Relaxed structures: Ta3WSeTe7

In Ta3WSeTe7, a fraction x of the Se atoms was replaced by S. Every composition used one cell of 24 atoms with 2 of these sites, and the atoms and the lattice relaxed.

Ta3WSeTe7 (Cm), relaxed in r2SCAN+rVV10 (VASP) (doubtful: the cell's symmetry or starting geometry may have kept it from a lower structure):
{"group": "Cm", "cell": {"a": 6.278, "b": 3.623, "c": 27.892, "beta": 94.28}, "sites": [["Se", "2a", 0.3963, 0, 0.1884], ["Ta", "2a", 0.0021, 0, 0.0063], ["Ta", "2a", 0.2508, 0, 0.7526], ["Ta", "2a", 0.499, 0, 0.4986], ["Te", "2a", 0.1439, 0, 0.4324], ["Te", "2a", 0.1471, 0.5, 0.9402], ["Te", "2a", 0.1878, 0, 0.5645], ["Te", "2a", 0.1909, 0.5, 0.0724], ["Te", "2a", 0.3957, 0.5, 0.6863], ["Te", "2a", 0.4362, 0, 0.3081], ["Te", "2a", 0.4396, 0.5, 0.8186], ["W", "2a", 0.2481, 0.5, 0.2439]]}

Ta3WSeTe7 (Cm), relaxed in rev-vdW-DF2 (Quantum ESPRESSO) (doubtful: the cell's symmetry or starting geometry may have kept it from a lower structure):
{"group": "Cm", "cell": {"a": 6.266, "b": 3.617, "c": 27.578, "beta": 94.35}, "sites": [["Se", "2a", 0.3958, 0, 0.1874], ["Ta", "2a", 0.0019, 0, 0.0058], ["Ta", "2a", 0.2508, 0, 0.7525], ["Ta", "2a", 0.4994, 0, 0.4989], ["Te", "2a", 0.1436, 0, 0.4312], ["Te", "2a", 0.1461, 0.5, 0.9382], ["Te", "2a", 0.1887, 0, 0.5662], ["Te", "2a", 0.1912, 0.5, 0.0733], ["Te", "2a", 0.395, 0.5, 0.6849], ["Te", "2a", 0.4369, 0, 0.3099], ["Te", "2a", 0.4401, 0.5, 0.82], ["W", "2a", 0.2481, 0.5, 0.2439]]}

Ta6W2SeSTe14 (Pm), relaxed in rev-vdW-DF2 (Quantum ESPRESSO) (doubtful: the cells may differ in a second way, such as a distortion that only some of them made, so their differences needn't come from the stated change):
{"group": "Pm", "cell": {"a": 6.265, "b": 3.596, "c": 27.531, "beta": 94.53}, "sites": [["S", "1b", 0.8933, 0.5, 0.1912], ["Se", "1a", 0.3916, 0, 0.1856], ["Ta", "1a", 0.2362, 0, 0.7527], ["Ta", "1a", 0.4872, 0, 0.4983], ["Ta", "1a", 0.9876, 0, 0.0066], ["Ta", "1b", 0.0149, 0.5, 0.4985], ["Ta", "1b", 0.5175, 0.5, 0.0072], ["Ta", "1b", 0.7654, 0.5, 0.7528], ["Te", "1a", 0.143, 0, 0.4285], ["Te", "1a", 0.1911, 0, 0.5678], ["Te", "1a", 0.4348, 0, 0.3074], ["Te", "1a", 0.643, 0, 0.9371], ["Te", "1a", 0.6936, 0, 0.077], ["Te", "1a", 0.892, 0, 0.6828], ["Te", "1a", 0.9408, 0, 0.8225], ["Te", "1b", 0.1492, 0.5, 0.941], ["Te", "1b", 0.1932, 0.5, 0.0725], ["Te", "1b", 0.3967, 0.5, 0.6867], ["Te", "1b", 0.4422, 0.5, 0.8183], ["Te", "1b", 0.6469, 0.5, 0.4321], ["Te", "1b", 0.6924, 0.5, 0.5639], ["Te", "1b", 0.934, 0.5, 0.3098], ["W", "1a", 0.7513, 0, 0.2422], ["W", "1b", 0.237, 0.5, 0.2419]]}

Ta3WSTe7 (Cm), relaxed in r2SCAN+rVV10 (VASP) (doubtful: the cell's symmetry or starting geometry may have kept it from a lower structure):
{"group": "Cm", "cell": {"a": 6.241, "b": 3.602, "c": 27.725, "beta": 94.28}, "sites": [["S", "2a", 0.397, 0, 0.1903], ["Ta", "2a", 0.003, 0, 0.0088], ["Ta", "2a", 0.2512, 0, 0.7529], ["Ta", "2a", 0.4981, 0, 0.4969], ["Te", "2a", 0.1428, 0, 0.43], ["Te", "2a", 0.1478, 0.5, 0.942], ["Te", "2a", 0.1871, 0, 0.5635], ["Te", "2a", 0.1921, 0.5, 0.0757], ["Te", "2a", 0.3959, 0.5, 0.686], ["Te", "2a", 0.4353, 0, 0.306], ["Te", "2a", 0.4401, 0.5, 0.8196], ["W", "2a", 0.247, 0.5, 0.2405]]}

Ta3WSTe7 (Cm), relaxed in rev-vdW-DF2 (Quantum ESPRESSO) (doubtful: the cell's symmetry or starting geometry may have kept it from a lower structure):
{"group": "Cm", "cell": {"a": 6.229, "b": 3.595, "c": 27.442, "beta": 94.33}, "sites": [["S", "2a", 0.3957, 0, 0.1892], ["Ta", "2a", 0.0033, 0, 0.0082], ["Ta", "2a", 0.2515, 0, 0.753], ["Ta", "2a", 0.4985, 0, 0.4976], ["Te", "2a", 0.1425, 0, 0.4291], ["Te", "2a", 0.1473, 0.5, 0.94], ["Te", "2a", 0.188, 0, 0.5654], ["Te", "2a", 0.1928, 0.5, 0.0766], ["Te", "2a", 0.3956, 0.5, 0.6847], ["Te", "2a", 0.4351, 0, 0.3073], ["Te", "2a", 0.4411, 0.5, 0.8211], ["W", "2a", 0.246, 0.5, 0.2401]]}
